Relaxed structures from a DFT study of an N dangling bond (backed by two Ga and one Al) near the interface of SiO2 on the polar faces of Al0.25Ga0.75N

They can include metastable forms and reference structures, such as a clean host or a free molecule. Learned potentials proposed many of the starting structures, and made any amorphous part.

A reaction's end (Al20Ga59H7N75O73Si33, net moment 1 μB), relaxed in HSE06:
267
Lattice="11.4786 0 0 -0.4415 11.4701 0 0.8757 -0.6175 24.9292" pbc="T T T"
N 8.499 7.179 0.499
N 2.295 8.834 0.456
N 4.631 11.06 0.6
N 9.389 4.156 0.691
N 6.228 4.894 0.743
N 3.285 5.718 0.68
N 0.158 6.448 0.704
N 5.435 7.945 0.697
N 1.888 0.404 0.888
N 10.366 1.128 0.948
N 7.227 1.904 0.884
N 10.753 9.565 0.865
N 7.787 10.321 0.864
N 4.141 2.68 0.955
N 1.017 3.396 1.093
Ga 10.294 7.716 1.244
Ga 4.093 9.3 1.22
Ga 3.751 0.838 1.326
Ga 11.124 4.719 1.338
Ga 8.017 5.409 1.251
Ga 1.918 7.028 1.264
Ga 7.226 8.514 1.321
Al 1.052 10.056 1.295
Ga 6.796 0.083 1.362
Ga 9.013 2.393 1.421
Ga 2.815 3.978 1.412
Al 5.011 6.18 1.363
Al 0.585 1.615 1.484
Ga 5.912 3.17 1.506
Al 9.485 10.852 1.454
N 8.031 5.45 3.241
N 10.275 7.719 3.22
N 4.107 9.226 3.223
N 1.104 9.977 3.211
N 6.776 0.088 3.312
N 3.73 0.852 3.296
N 0.625 1.625 3.348
N 11.161 4.697 3.295
N 5.003 6.22 3.268
N 1.974 7.009 3.252
N 7.162 8.483 3.266
N 9.443 10.792 3.324
N 8.975 2.405 3.361
N 5.912 3.207 3.417
N 2.823 4.001 3.362
Ga 1.957 0.318 3.888
Ga 10.319 1.12 3.942
Ga 4.126 2.654 3.949
Ga 1.035 3.436 3.929
Ga 9.385 4.211 3.93
Al 6.316 4.978 3.918
Al 3.264 5.751 3.91
Ga 0.167 6.484 3.879
Ga 8.514 7.22 3.898
Al 5.423 7.987 3.864
Al 2.386 8.754 3.884
Ga 10.783 9.499 3.869
Ga 7.659 10.272 3.923
Ga 4.576 11.018 3.923
Ga 7.21 1.873 3.973
N 1.941 0.336 5.83
N 6.324 4.974 5.815
N 3.234 5.757 5.812
N 8.523 7.245 5.849
N 5.416 8.024 5.776
N 2.405 8.736 5.811
N 10.775 9.51 5.815
N 10.317 1.111 5.873
N 7.19 1.839 5.907
N 4.115 2.648 5.888
N 0.996 3.443 5.867
N 9.439 4.215 5.875
N 0.187 6.452 5.851
N 7.623 10.307 5.879
N 4.599 11.006 5.887
Ga 2.78 3.958 6.449
Al 11.185 4.694 6.447
Al 1.929 6.981 6.422
Al 4.144 9.251 6.448
Al 6.766 0.086 6.485
Ga 3.701 0.839 6.479
Ga 0.618 1.623 6.466
Ga 8.98 2.397 6.458
Ga 5.896 3.188 6.487
Ga 8.078 5.464 6.516
Ga 5.011 6.247 6.499
Ga 10.303 7.741 6.459
Ga 7.174 8.505 6.495
Ga 1.057 10.028 6.455
Ga 9.431 10.778 6.45
N 11.184 4.664 8.332
N 1.931 6.958 8.325
N 6.761 0.105 8.38
N 3.673 0.882 8.433
N 0.65 1.576 8.41
N 8.977 2.383 8.375
N 5.866 3.227 8.441
N 2.81 3.917 8.386
N 10.276 7.767 8.405
N 4.18 9.228 8.362
N 1.067 10.09 8.419
N 9.439 10.763 8.385
N 8.035 5.442 8.467
N 5.062 6.244 8.493
N 7.134 8.479 8.46
Al 4.117 2.675 8.936
Ga 0.117 6.459 8.932
Ga 2.383 8.758 8.91
Al 1.955 0.367 9.038
Ga 10.31 1.099 8.966
Ga 7.207 1.908 9.019
Ga 1.033 3.388 9.029
Ga 9.416 4.163 9.013
Ga 3.278 5.68 9.025
Ga 7.658 10.28 8.998
Ga 4.562 11.037 9.021
Al 6.32 4.949 9.134
Ga 8.513 7.237 9.101
Al 5.423 8.005 9.148
Ga 10.777 9.533 9.071
N 4.086 2.722 10.773
N 2.359 8.685 10.845
N 10.299 1.113 10.868
N 9.433 4.102 10.923
N 0.155 6.484 10.855
N 7.693 10.289 10.915
N 1.989 0.382 10.99
N 7.254 1.911 10.967
N 0.991 3.305 10.975
N 3.204 5.719 11.009
N 8.534 7.239 11.041
N 4.53 11.018 11.01
N 6.314 4.928 11.095
N 5.343 8.075 11.139
N 10.825 9.575 11.069
Al 1.876 6.949 11.162
Ga 6.793 0.11 11.514
Ga 3.798 0.993 11.479
Al 0.546 1.535 11.546
Al 9.022 2.365 11.542
Ga 11.197 4.669 11.515
Ga 9.432 10.829 11.532
Ga 5.82 3.077 11.574
Ga 2.747 3.888 11.643
Ga 1.173 10.045 11.553
Ga 8.161 5.403 11.658
Ga 10.332 7.733 11.731
Ga 7.218 8.539 11.679
Al 3.941 9.329 11.652
Ga 4.972 6.213 11.795
O 5.079 1.996 13.032
O 2.696 9.712 13.107
O 11.711 0.939 13.159
O 9.317 2.131 13.232
H 2.8 3.78 13.166
O 11.381 5.142 13.25
H 10.541 7.845 13.25
O 6.934 -0.073 13.284
O 8.696 5.25 13.373
O 7.524 8.918 13.446
O 4.976 6.047 13.623
O 9.079 11.04 13.719
Si 10.298 1.077 13.94
Si 7.496 10.409 14.031
Si 10.083 5.231 14.184
Si 5.208 2.27 14.643
O 3.281 7.688 14.661
Si 3.009 9.266 14.688
O 6.382 3.41 14.785
O 4.385 10.045 14.931
Si 4.146 6.346 14.969
O 3.735 2.706 15.15
O 10.17 3.995 15.215
O 3.006 5.215 15.242
O 10.091 6.54 15.173
O 10.636 1.452 15.472
O 5.614 1.012 15.558
O 6.921 10.475 15.553
O 1.163 3.224 15.684
Si 2.694 3.738 15.824
O 1.876 9.537 15.811
O 7.756 5.571 15.9
Si 5.377 10.916 15.86
Si 11.075 2.941 16
Si 7.127 4.059 16.077
O 5.056 6.553 16.335
Si 8.949 6.65 16.291
O 8.636 8.245 16.528
O 8.147 2.996 16.739
O 10.918 9.632 16.651
O 5.939 4.251 17.165
Si 0.968 9.378 17.159
O 2.973 3.781 17.393
Si 9.471 9.372 17.355
O 4.902 10.572 17.357
O 10.632 3.04 17.566
O 8.613 10.723 17.633
Si 5.597 5.748 17.671
O 9.469 6.161 17.744
O 1.086 7.926 17.918
Si 9.08 2.95 18.073
O 1.433 10.526 18.225
O 6.925 6.261 18.499
O 4.393 5.624 18.73
Si 3.135 4.6 18.753
Si 5.382 -0.464 18.913
O 8.891 1.572 18.87
Si 8.436 5.76 18.926
O 9.874 8.895 18.852
Si 8.479 0.025 18.96
O 1.834 5.533 18.983
O 4.498 0.884 19.125
O 8.593 4.148 19.064
O 6.909 -0.078 19.175
Si 1.389 7.057 19.28
Si 1.683 -0.383 19.746
O 3.4 3.418 19.81
O 4.453 9.726 19.801
O 2.097 1.166 19.943
O 2.612 7.804 20.022
Si 3.579 1.839 20.074
Si 9.956 9.828 20.183
O 11.192 10.856 20.17
O 8.916 6.476 20.287
O 11.583 6.882 20.273
O 8.665 10.774 20.269
Si 3.267 9.103 20.722
O 2.143 10.26 20.797
Si 10.191 7.117 21.054
O 10.047 8.708 21.321
O 4.299 1.859 21.517
O 5.867 -0.224 22.068
O 3.623 8.673 22.255
Si 5.241 1.144 22.59
O 10.106 6.461 22.567
O 5.373 4.28 23.173
O 2.78 4.929 23.199
O 6.197 8.668 23.16
O 11.483 4.287 23.309
O 1.49 7.369 23.274
O 10.218 1.922 23.389
O 6.377 1.975 23.397
O 8.776 4.092 23.388
O 7.422 6.277 23.41
O 1.557 0.86 23.541
Ga 6.038 10.398 23.532
O 8.224 -0.541 23.613
O 4.711 6.685 23.566
O 8.759 8.343 23.586
Si 2.679 8.385 23.563
O 10.348 10.354 23.647
O 4.166 0.532 23.724
H 2.926 3.057 23.661
Ga 7.004 3.743 23.718
Ga 1.17 5.614 23.669
Si 8.975 6.76 23.688
O 1.978 9.853 23.704
Si 10.209 3.464 23.802
Si 4.222 5.152 23.8
Si 6.189 7.274 23.85
Ga 11.291 0.598 23.896
Si 8.878 9.867 24.026
Si 2.72 -0.079 24.06
H 3.228 2.502 24.054
H 8.074 1.254 24.79
H 11.58 9.046 24.774
H 5.143 2.095 24.873

A reaction's end (Al20Ga59H7N75O73Si33, net moment 1 μB), relaxed in HSE06:
267
Lattice="11.4786 0 0 -0.4415 11.4701 0 0.8757 -0.6175 24.9292" pbc="T T T"
N 8.497 7.178 0.498
N 2.298 8.837 0.46
N 4.631 11.057 0.601
N 9.398 4.156 0.696
N 6.233 4.89 0.746
N 3.292 5.709 0.701
N 0.161 6.441 0.714
N 5.427 7.935 0.699
N 1.883 0.409 0.887
N 10.373 1.131 0.947
N 7.226 1.903 0.882
N 1.016 3.387 0.883
N 10.754 9.561 0.863
N 7.789 10.321 0.863
N 4.136 2.679 0.962
Ga 10.295 7.711 1.245
Ga 4.094 9.297 1.225
Ga 3.75 0.836 1.326
Ga 8.023 5.406 1.254
Ga 1.923 7.028 1.268
Ga 7.223 8.512 1.318
Al 1.052 10.06 1.295
Ga 6.796 0.082 1.362
Ga 9.013 2.392 1.418
Ga 2.787 3.963 1.41
Ga 11.146 4.699 1.353
Al 5.014 6.172 1.373
Al 0.592 1.646 1.481
Ga 5.908 3.167 1.505
Al 9.489 10.853 1.452
N 8.032 5.449 3.243
N 10.274 7.718 3.221
N 4.107 9.225 3.226
N 1.103 9.979 3.212
N 6.775 0.087 3.312
N 3.728 0.851 3.296
N 0.627 1.639 3.339
N 11.166 4.692 3.296
N 5.004 6.217 3.275
N 1.973 7.01 3.255
N 7.16 8.483 3.264
N 9.445 10.793 3.323
N 8.974 2.405 3.36
N 5.91 3.205 3.417
N 2.808 3.997 3.353
Ga 1.952 0.323 3.885
Ga 10.323 1.122 3.937
Ga 4.12 2.655 3.945
Ga 1.032 3.438 3.945
Ga 9.389 4.211 3.93
Al 6.318 4.976 3.921
Al 3.261 5.745 3.907
Ga 0.166 6.481 3.88
Ga 8.513 7.22 3.898
Al 5.423 7.986 3.866
Al 2.385 8.755 3.886
Ga 10.783 9.498 3.868
Ga 7.66 10.272 3.921
Ga 4.575 11.018 3.924
Ga 7.209 1.873 3.973
N 1.939 0.337 5.828
N 6.324 4.973 5.816
N 3.233 5.754 5.81
N 8.523 7.245 5.849
N 5.415 8.024 5.778
N 2.404 8.736 5.812
N 10.775 9.51 5.815
N 10.318 1.111 5.87
N 7.19 1.838 5.907
N 4.113 2.648 5.885
N 0.995 3.443 5.877
N 9.439 4.214 5.875
N 0.186 6.451 5.853
N 7.623 10.307 5.877
N 4.598 11.006 5.888
Al 1.928 6.98 6.421
Al 4.143 9.251 6.449
Ga 9.431 10.779 6.448
Al 6.765 0.085 6.484
Ga 3.7 0.84 6.478
Ga 0.617 1.621 6.469
Ga 8.98 2.397 6.457
Ga 5.895 3.187 6.486
Ga 2.78 3.957 6.453
Al 11.183 4.695 6.451
Ga 8.078 5.463 6.516
Ga 5.01 6.246 6.498
Ga 10.303 7.742 6.459
Ga 7.174 8.505 6.495
Ga 1.056 10.029 6.454
N 11.183 4.664 8.335
N 1.931 6.958 8.325
N 6.76 0.105 8.379
N 3.673 0.882 8.433
N 0.649 1.575 8.413
N 8.976 2.382 8.375
N 5.865 3.226 8.44
N 2.81 3.917 8.388
N 10.276 7.768 8.405
N 4.179 9.228 8.362
N 1.066 10.09 8.418
N 9.438 10.764 8.384
N 8.034 5.441 8.468
N 5.061 6.244 8.493
N 7.133 8.479 8.46
Al 4.117 2.674 8.937
Ga 0.117 6.459 8.933
Ga 2.383 8.758 8.909
Al 1.955 0.366 9.039
Ga 10.309 1.099 8.967
Ga 7.207 1.907 9.019
Ga 1.032 3.388 9.031
Ga 9.415 4.163 9.014
Ga 3.278 5.681 9.026
Ga 7.657 10.28 8.998
Ga 4.562 11.037 9.02
Al 6.32 4.949 9.133
Ga 8.513 7.237 9.101
Al 5.423 8.004 9.148
Ga 10.776 9.534 9.07
N 4.086 2.721 10.774
N 2.358 8.685 10.845
N 10.298 1.113 10.869
N 9.433 4.102 10.924
N 0.155 6.484 10.856
N 7.693 10.289 10.915
N 1.988 0.382 10.99
N 7.253 1.911 10.967
N 0.991 3.305 10.976
N 3.203 5.72 11.01
N 8.533 7.239 11.042
N 4.53 11.018 11.009
N 6.313 4.928 11.095
N 5.342 8.075 11.139
N 10.825 9.575 11.069
Al 1.875 6.95 11.163
Ga 6.793 0.11 11.514
Ga 3.797 0.992 11.478
Al 0.546 1.535 11.546
Al 9.022 2.365 11.543
Ga 11.197 4.669 11.515
Ga 9.431 10.829 11.532
Ga 5.82 3.077 11.575
Ga 2.747 3.888 11.644
Ga 1.172 10.045 11.553
Ga 8.16 5.403 11.659
Ga 10.331 7.734 11.731
Ga 7.218 8.539 11.678
Al 3.941 9.329 11.652
Ga 4.972 6.213 11.795
O 5.079 1.997 13.033
O 2.696 9.713 13.107
O 11.711 0.94 13.16
O 9.317 2.131 13.233
H 2.801 3.779 13.168
O 6.934 -0.073 13.283
O 11.381 5.143 13.25
H 10.541 7.846 13.25
O 8.695 5.251 13.374
O 7.525 8.918 13.445
O 4.977 6.049 13.623
O 9.08 11.04 13.718
Si 10.298 1.079 13.94
Si 7.497 10.409 14.03
Si 10.082 5.232 14.184
Si 5.208 2.272 14.644
O 3.28 7.689 14.661
Si 3.01 9.268 14.688
O 6.381 3.412 14.787
O 4.387 10.046 14.93
Si 4.146 6.347 14.969
O 3.735 2.707 15.153
O 10.169 3.996 15.215
O 3.006 5.216 15.241
O 10.091 6.541 15.173
O 10.636 1.453 15.473
O 5.615 1.014 15.557
O 6.923 10.475 15.553
O 1.162 3.225 15.684
Si 2.693 3.739 15.825
O 1.879 9.539 15.813
O 7.756 5.574 15.901
Si 5.379 10.917 15.858
Si 11.075 2.943 16
Si 7.127 4.061 16.078
O 5.056 6.555 16.335
Si 8.949 6.652 16.292
O 8.638 8.247 16.529
O 8.146 2.998 16.74
O 10.92 9.633 16.653
O 5.939 4.253 17.166
Si 0.97 9.38 17.162
O 2.971 3.785 17.394
Si 9.473 9.374 17.356
O 4.906 10.573 17.356
O 10.632 3.042 17.567
O 8.614 10.725 17.634
Si 5.597 5.75 17.671
O 9.469 6.163 17.745
O 1.088 7.929 17.921
Si 9.08 2.952 18.073
O 1.434 10.529 18.227
O 6.925 6.264 18.499
O 4.392 5.627 18.73
Si 3.135 4.602 18.753
Si 5.384 -0.462 18.911
O 8.891 1.575 18.87
Si 8.436 5.763 18.926
O 9.876 8.898 18.854
Si 8.481 0.027 18.961
O 1.835 5.535 18.988
O 4.5 0.886 19.121
O 8.593 4.151 19.065
O 6.91 -0.077 19.177
Si 1.39 7.06 19.284
Si 1.686 -0.381 19.749
O 3.403 3.421 19.811
O 4.454 9.728 19.798
O 2.102 1.168 19.946
O 2.613 7.807 20.027
Si 3.584 1.841 20.073
Si 9.958 9.83 20.184
O 11.195 10.857 20.173
O 8.916 6.479 20.287
O 11.583 6.885 20.276
O 8.668 10.777 20.27
Si 3.271 9.106 20.722
O 2.146 10.263 20.8
Si 10.191 7.118 21.057
O 10.048 8.71 21.323
O 4.313 1.862 21.512
O 5.855 -0.231 22.08
O 3.634 8.679 22.254
Si 5.247 1.148 22.596
O 10.102 6.462 22.568
O 5.398 4.29 23.167
O 6.174 8.651 23.169
O 11.487 4.283 23.304
O 2.773 4.805 23.271
O 1.541 7.333 23.264
O 10.226 1.921 23.393
O 6.391 1.974 23.394
O 8.785 4.094 23.391
O 7.413 6.273 23.412
O 1.57 0.88 23.531
Ga 6.036 10.385 23.535
O 8.22 -0.55 23.606
O 4.682 6.659 23.571
O 8.753 8.342 23.583
Si 2.698 8.382 23.566
O 10.35 10.354 23.646
O 4.161 0.561 23.732
H 3.452 2.875 23.681
Ga 7.017 3.737 23.724
Ga 1.185 5.591 23.686
Si 8.967 6.758 23.688
O 1.987 9.854 23.701
Si 10.215 3.463 23.808
Si 4.223 5.111 23.826
Ga 11.299 0.595 23.896
Si 6.166 7.254 23.852
Si 8.879 9.864 24.025
Si 2.725 -0.074 24.059
H 8.071 1.252 24.789
H 1.915 2.727 24.789
H 11.578 9.044 24.773
H 5.113 2.096 24.878
